Relaxed structures from a DFT study of an O vacancy near the interface of amorphous Al2O3 on amorphous InGa3Zn2O8

They can include metastable forms and reference structures, such as a clean host or a free molecule. Learned potentials proposed many of the starting structures, and made any amorphous part.

A reaction's end (Al52Ga30H2In10O157Zn20, charge +2), relaxed in HSE06:
271
Lattice="11 0 0 0 11 0 0 0 25.3497" pbc="T T T"
O 7.99 9.13 0.138
Ga 8.43 3.962 0.157
O 0.323 9.911 0.303
In 2.577 3.922 0.481
Zn 3.604 0.667 0.727
O 5.63 7.131 0.703
Ga 9.645 9.007 0.793
Ga 5.561 5.2 0.999
Ga 3.512 7.349 1.016
Zn 8.064 0.986 1.127
O 9.062 5.449 1.092
In 0.074 6.197 1.133
O 5.819 3.196 1.211
O 3.71 5.478 1.188
O 1.597 7.741 1.211
O 8.986 2.796 1.54
O 2.996 2.29 1.689
Zn 10.983 2.87 1.724
O 3.324 10.068 1.724
O 0.366 0.989 1.806
Zn 1.468 9.713 1.96
O 6.44 0.45 2.113
O 9.062 10.559 2.071
O 9.958 7.773 2.226
O 0.821 4.488 2.283
Ga 5.989 2.113 2.66
Zn 8.386 6.388 2.725
O 6.035 5.493 2.812
O 4.014 7.81 2.778
O 7.322 7.976 3.049
Ga 10.307 0.334 3.234
Zn 8.732 3.604 3.303
In 7.332 9.997 3.348
Ga 5.694 7.274 3.359
Ga 3.896 9.829 3.448
Ga 2.825 2.002 3.481
O 0.401 9.812 3.624
O 7.294 2.443 3.92
O 4.641 2.533 3.895
O 0.998 6.73 3.857
Ga 10.73 8.042 3.915
Zn 4.81 4.587 3.957
O 2.877 0.316 4.087
Ga 1.293 4.831 4.056
O 9.989 1.894 4.242
O 8.733 5.215 4.259
Zn 2.843 7.134 4.315
O 5.498 9.751 4.321
O 1.754 2.966 4.553
O 3.126 5.216 4.671
O 8.7 10.683 4.848
O 3.051 8.903 5.019
Zn 1.678 10.289 5.148
Ga 8.288 1.505 5.212
O 5.243 7.206 5.17
Ga 5.469 2.427 5.611
O 5.915 4.229 5.638
O 10.005 7.991 5.566
O 0.528 4.717 5.786
Zn 10.67 2.955 5.875
Ga 4.74 8.855 5.957
O 6.649 1.122 6.111
In 7.809 4.985 6.174
Zn 4.809 5.871 6.444
O 8.742 2.845 6.491
In 2.424 3.882 6.522
Zn 10.753 6.345 6.581
In 9.081 9.529 6.64
O 4.01 2.434 6.735
O 0.618 10.292 6.694
O 4.578 10.441 6.96
O 7.061 9.133 7.148
O 0.939 2.501 7.433
O 9.19 5.708 7.437
Ga 6.346 10.803 7.448
O 1.332 7.073 7.463
Zn 1.479 0.64 7.738
O 3.613 5.089 7.73
O 6.325 5.974 7.657
O 4.255 8.034 7.752
Ga 0.865 8.762 7.791
O 8.756 0.218 8.055
Ga 4.41 1.915 8.445
O 10.095 8.837 8.406
In 8.027 2.232 8.484
Ga 3.873 9.77 8.614
O 6.106 1.202 8.697
Zn 2.89 6.713 8.678
O 3.128 0.703 8.844
In 6.179 7.794 8.77
Ga 5.465 4.811 8.971
O 2.07 9.443 8.951
O 7.134 3.989 9.121
Ga 0.362 2.737 9.216
Zn 8.784 5.146 9.224
O 9.647 3.22 9.519
O 0.239 0.85 9.642
O 5.527 9.733 9.551
O 4.47 3.285 9.654
Ga 9.555 10.954 9.75
O 1.613 3.927 9.844
O 7.796 7.254 9.943
Ga 9.502 7.889 9.858
O 4.886 6.287 9.954
Zn 1.925 0.02 10.329
O 10.155 6.251 10.277
O 8.209 1.039 10.548
Zn 6.272 0.283 10.569
O 2.263 6.873 10.691
Ga 3.074 3.314 10.845
O 9.746 9.47 10.916
In 0.767 5.394 11.165
O 2.997 9.814 11.355
O 2.417 1.711 11.511
In 9.126 2.65 11.655
Zn 7.698 6.319 11.728
Ga 4.292 6.385 11.718
Ga 2.195 8.312 11.907
O 10.951 3.578 12.037
O 5.301 1.029 12.092
O 8.129 4.479 12.143
O 3.535 4.639 12.05
O 5.953 6.948 12.399
Zn 3.648 0.161 12.564
Ga 9.788 9.079 12.745
O 10.261 1.129 12.811
Ga 1.053 1.508 12.798
O 8.405 7.862 12.933
O 0.578 8.315 12.917
O 3.418 7.464 13.045
O 0.749 5.619 13.257
Ga 6.155 1.875 13.44
O 1.919 0.025 13.545
Ga 6.645 8.257 13.523
O 8.002 2.135 13.627
O 5.954 3.676 13.748
Al 0.144 4.063 13.794
Al 7.798 4.097 13.834
Zn 4.086 4.179 13.799
O 6.503 10.039 13.835
O 1.361 2.785 14.025
Al 0.732 7.051 14.191
O 9.683 10.061 14.303
Ga 9.415 1.002 14.548
O 9.526 4.079 14.564
O 7.469 5.588 14.842
Al 3.689 7.501 14.87
O 4.16 5.717 15.087
O 5.773 7.616 15.138
O 3.34 9.307 15.132
O 5.506 1.378 15.162
O 10.305 7.284 15.158
Al 1.961 10.455 15.188
O 2.032 6.831 15.314
Al 6.456 10.859 15.358
O 3.269 3.452 15.568
Al 5.848 5.801 15.664
Al 8.796 6.488 15.676
Al 9.935 8.987 15.686
Al 1.49 2.525 15.805
O 0.779 4.308 15.822
O 8.077 0.393 15.909
O 10.551 1.947 15.895
Al 2.46 5.147 15.887
O 2.274 0.942 16.069
O 8.334 8.226 16.097
O 0.587 9.636 16.102
Al 4.795 2.725 16.194
Al 9.923 3.664 16.341
O 5.837 4.143 16.549
O 5.745 9.806 16.575
Al 6.654 8.233 16.732
Al 4.066 9.352 16.759
O 8.221 2.942 16.946
O 9.11 5.266 16.945
O 4.02 7.637 17.015
O 6.753 6.393 17.204
Al 7.415 4.474 17.332
Al 8.07 1.277 17.451
O 2.457 5.354 17.645
O 4.353 1.92 17.673
O 2.879 10.146 17.678
O 1.623 2.605 17.763
Al 2.716 1.004 17.901
Al 1.089 9.594 17.853
O 10.486 3.621 18.233
Al 2.881 6.996 18.176
O 6.647 0.67 18.34
O 1.389 7.912 18.392
O 9.449 0.93 18.509
Al 0.027 1.869 18.502
Al 1.3 4.306 18.529
O 6.988 8.557 18.465
O 10.316 9.172 18.461
O 0.982 0.266 18.565
Al 7.361 6.852 18.924
O 7.614 4.76 19.081
Al 9.516 5.014 19.104
Al 5.199 1.573 19.2
O 9.107 6.815 19.181
Al 10.77 7.547 19.242
Al 6.498 10.093 19.334
O 0.298 5.704 19.371
Al 9.547 10.412 19.452
O 3.422 0.938 19.7
O 3.634 6.8 19.738
O 4.871 9.355 19.68
O 2.207 4.14 20.105
O 6.105 6.44 20.098
O 0.639 1.998 20.202
O 6.039 2.906 20.152
O 8.03 10.14 20.274
Al 1.187 0.256 20.424
Al 6.242 4.701 20.509
O 5.739 0.465 20.615
Al 5.058 7.829 20.639
O 2.215 9.772 20.607
Al 3.926 10.49 20.695
O 9.715 4.497 20.814
Al 3.123 5.51 20.791
O 10.561 10.624 20.826
O 0.081 7.764 21.01
Al 1.586 2.949 21.273
Al 0.212 5.575 21.313
O 4.53 4.649 21.423
Al 6.568 1.781 21.492
Al 1.888 8.205 21.497
O 1.868 6.315 21.724
O 6.399 8.489 21.69
O 3.713 8.188 21.877
Al 7.715 9.541 21.916
O 8.281 2.161 22.009
Al 8.761 3.881 22.111
O 7.245 4.819 22.061
O 1.226 0.579 22.247
O 2.925 2.46 22.335
O 0.675 3.999 22.336
O 4.051 10.877 22.523
Al 10.782 10.51 22.576
Al 4.3 3.476 22.725
O 10.07 6.232 22.654
O 9.299 9.264 22.662
O 7.139 0.012 22.91
O 5.747 2.485 22.883
Al 10.396 7.924 22.891
O 0.928 8.959 23.044
Al 2.692 0.849 23.108
H 9.803 5.741 23.438
Al 6.627 5.751 23.446
O 5.066 6.367 23.428
Al 8.425 1.165 23.505
Al 4.329 7.907 23.478
Al 5.465 10.755 23.626
O 9.415 3.997 23.829
O 10.054 0.56 23.901
Al 0.212 3.887 24.007
H 7.55 7.036 24.01
O 5.484 9.096 24.195
O 4.176 3.565 24.475
O 3.007 8.034 24.629
O 2.169 0.531 24.72
O 7.632 2.009 24.828
Al 5.768 2.584 24.802
O 10.581 7.689 24.766
O 5.114 0.903 24.889
O 6.763 4.637 24.852
O 1.054 5.103 24.937
Al 1.254 8.472 24.861
O 0.534 2.563 25.087
Al 6.672 8.143 25.095
Al 0.491 0.756 25.309

A reaction's end (Al52Ga30H2In10O157Zn20, charge +2), relaxed in HSE06:
271
Lattice="11 0 0 0 11 0 0 0 25.3497" pbc="T T T"
O 7.879 8.79 0.032
Ga 8.291 3.913 0.128
O 0.202 9.847 0.227
In 2.424 3.873 0.573
Zn 3.559 0.64 0.741
Ga 9.512 8.929 0.734
O 5.489 7.15 0.902
Zn 7.979 0.988 1.115
Ga 5.451 5.197 1.079
O 8.847 5.414 1.081
In 10.924 6.147 1.117
Ga 3.387 7.317 1.071
O 3.6 5.441 1.218
O 1.494 7.709 1.198
O 5.807 3.244 1.276
O 8.905 2.769 1.544
O 0.241 0.912 1.747
O 2.943 2.245 1.743
Zn 10.883 2.797 1.719
O 3.225 10.042 1.727
Zn 1.353 9.716 1.886
O 8.924 10.477 1.979
O 6.364 0.466 2.128
O 9.847 7.712 2.202
O 0.695 4.437 2.291
Ga 5.918 2.12 2.699
Zn 8.243 6.38 2.727
O 3.848 7.788 2.849
O 5.944 5.49 2.883
O 7.224 7.962 3.142
Ga 10.169 0.26 3.18
Zn 8.659 3.618 3.272
Ga 5.567 7.287 3.362
In 7.211 9.982 3.351
Ga 2.763 1.971 3.528
Ga 3.756 9.782 3.46
O 0.295 9.767 3.569
O 4.574 2.524 3.938
O 7.227 2.47 3.946
O 0.908 6.689 3.861
Ga 10.636 7.996 3.878
Zn 4.731 4.584 4.025
O 2.775 0.281 4.11
Ga 1.194 4.799 4.059
O 9.934 1.85 4.188
O 8.694 5.213 4.247
O 5.372 9.727 4.314
Zn 2.73 7.103 4.416
O 1.658 2.929 4.573
O 3.025 5.172 4.694
O 8.646 10.672 4.782
O 2.917 8.893 5.08
Zn 1.522 10.271 5.11
Ga 8.255 1.502 5.183
O 5.111 7.201 5.194
O 9.948 7.989 5.548
Ga 5.452 2.426 5.628
O 5.888 4.232 5.678
Zn 10.685 2.874 5.825
O 0.458 4.689 5.8
Ga 4.617 8.853 5.969
O 6.624 1.098 6.089
In 7.804 4.966 6.16
O 8.735 2.829 6.469
In 2.382 3.891 6.53
Zn 4.795 5.867 6.494
Zn 10.706 6.346 6.545
In 9.074 9.555 6.623
O 3.99 2.45 6.747
O 0.495 10.306 6.675
O 4.539 10.44 6.966
O 7.066 9.152 7.163
O 0.941 2.459 7.42
O 9.151 5.729 7.436
O 1.298 7.087 7.401
Ga 6.305 10.799 7.436
Zn 1.488 0.586 7.738
O 3.557 5.105 7.74
O 6.31 5.982 7.695
O 4.212 8.047 7.804
Ga 0.818 8.764 7.752
O 8.791 0.233 8.051
O 10.066 8.825 8.4
Ga 4.415 1.946 8.452
In 8.046 2.225 8.469
Ga 3.85 9.796 8.641
O 6.114 1.22 8.674
Zn 2.827 6.715 8.656
In 6.17 7.825 8.765
O 3.142 0.735 8.866
O 2.012 9.546 8.859
Ga 5.506 4.828 9.018
O 7.16 3.981 9.141
Ga 0.384 2.728 9.193
Zn 8.802 5.113 9.207
O 9.672 3.22 9.505
O 5.521 9.765 9.543
O 0.245 0.866 9.666
O 4.494 3.315 9.662
Ga 9.575 10.954 9.743
O 1.622 3.935 9.828
Ga 9.475 7.909 9.859
O 4.913 6.299 10
O 7.753 7.362 9.995
Zn 1.919 0.053 10.332
O 10.05 6.245 10.33
Zn 6.304 0.298 10.544
O 8.232 1.04 10.546
O 2.103 6.918 10.571
Ga 3.084 3.35 10.839
O 9.794 9.481 10.919
In 0.727 5.405 11.127
O 3.01 9.808 11.287
O 2.466 1.729 11.505
In 9.175 2.64 11.644
Zn 7.833 6.322 11.72
Ga 4.466 6.349 11.777
Ga 2.22 8.284 11.821
O 10.999 3.578 12.018
O 5.348 1.026 12.082
O 8.189 4.471 12.144
O 3.592 4.658 12.053
Zn 3.694 0.15 12.504
O 6.086 6.896 12.476
Ga 9.874 9.102 12.747
O 10.325 1.13 12.804
Ga 1.116 1.506 12.799
O 0.653 8.335 12.915
O 3.491 7.471 12.955
O 8.514 7.859 12.961
O 0.778 5.639 13.229
Ga 6.211 1.882 13.417
O 1.999 0.026 13.533
Ga 6.761 8.269 13.53
O 8.059 2.13 13.619
O 6.015 3.683 13.735
Al 0.215 4.069 13.764
Al 7.867 4.088 13.833
Zn 4.136 4.157 13.794
O 6.586 10.047 13.824
O 1.443 2.8 14.003
Al 0.787 7.063 14.176
O 9.764 10.075 14.313
Ga 9.483 1.007 14.543
O 9.605 4.066 14.54
Al 3.749 7.507 14.777
O 7.547 5.566 14.881
O 5.572 1.398 15.147
O 4.23 5.741 15.05
O 5.835 7.639 15.128
O 3.406 9.281 15.125
O 10.389 7.309 15.179
Al 2.043 10.461 15.179
O 2.112 6.839 15.273
Al 6.519 10.883 15.34
O 3.342 3.471 15.556
Al 5.904 5.837 15.657
Al 8.874 6.518 15.67
Al 10.016 9.013 15.708
Al 1.574 2.535 15.787
O 0.865 4.314 15.806
O 8.139 0.397 15.905
O 10.648 1.941 15.87
Al 2.533 5.166 15.883
O 2.352 0.953 16.059
O 8.395 8.252 16.076
O 0.679 9.648 16.095
Al 4.872 2.749 16.178
Al 10.032 3.659 16.308
O 5.9 4.179 16.533
O 5.792 9.841 16.552
Al 6.708 8.28 16.701
Al 4.129 9.332 16.755
O 8.306 2.948 16.864
O 9.229 5.273 16.907
O 4.142 7.637 17.1
Al 7.524 4.498 17.208
O 6.853 6.438 17.188
Al 8.134 1.301 17.433
O 2.565 5.347 17.645
O 4.416 1.961 17.654
O 2.953 10.16 17.661
O 1.716 2.602 17.786
Al 1.177 9.598 17.844
Al 2.792 1.014 17.898
O 10.578 3.594 18.184
Al 2.994 6.97 18.233
O 6.701 0.748 18.346
O 1.501 7.919 18.397
O 7.049 8.646 18.436
O 10.378 9.161 18.395
O 9.509 0.913 18.483
Al 0.095 1.856 18.501
O 1.045 0.251 18.588
Al 1.438 4.297 18.565
Al 7.463 6.97 18.859
O 7.751 4.701 18.955
Al 9.629 5 18.995
O 9.191 6.811 19.086
Al 5.23 1.649 19.199
Al 10.856 7.535 19.178
O 0.4 5.682 19.313
Al 6.539 10.178 19.348
Al 9.571 10.377 19.415
O 3.505 0.962 19.668
O 4.923 9.408 19.704
O 3.749 6.714 19.804
O 6.239 6.47 20.056
O 0.68 1.974 20.217
O 5.927 3.088 20.168
O 2.362 4.152 20.2
Al 6.61 4.74 20.3
O 8.06 10.152 20.279
Al 1.159 0.21 20.467
O 5.811 0.602 20.628
Al 5.115 7.859 20.638
O 2.266 9.769 20.644
O 9.744 4.477 20.685
Al 3.956 10.546 20.688
O 10.55 10.548 20.816
O 0.095 7.733 20.929
Al 3.163 5.569 20.993
Al 1.544 2.985 21.287
Al 0.157 5.639 21.286
Al 6.58 1.974 21.502
Al 1.835 8.193 21.531
O 6.365 8.6 21.711
O 1.817 6.327 21.777
O 3.726 8.069 21.895
Al 7.714 9.608 21.949
O 8.246 2.378 22.015
O 7.227 4.886 21.983
O 4.467 4.929 22.12
Al 8.923 4.302 22.213
O 1.165 0.439 22.29
O 2.827 2.356 22.333
O 0.627 3.996 22.349
O 4.061 10.881 22.52
O 9.931 6.033 22.555
Al 10.706 10.379 22.59
O 9.27 9.152 22.666
O 7.181 0.087 22.948
O 5.66 2.545 22.901
Al 4.114 3.349 22.864
Al 10.255 7.696 22.932
O 0.847 8.823 23.039
Al 2.623 0.741 23.126
Al 6.012 5.35 23.174
Al 8.446 1.361 23.46
Al 4.314 8.116 23.512
Al 5.494 10.888 23.647
O 5.64 6.932 23.72
H 8.04 6.619 23.828
O 9.999 0.559 23.867
O 9.363 3.846 23.921
Al 0.14 3.93 24.025
O 5.341 9.303 24.348
H 8.252 6.477 24.53
O 4.025 3.512 24.575
O 2.959 7.958 24.62
O 2.115 0.46 24.743
O 6.491 4.553 24.733
O 7.555 2.051 24.843
O 10.504 7.579 24.771
Al 1.17 8.381 24.84
O 5.056 0.996 24.915
Al 5.711 2.666 24.862
O 0.995 5.114 24.975
Al 6.397 8.042 25.049
O 0.541 2.564 25.084
Al 0.407 0.726 25.251
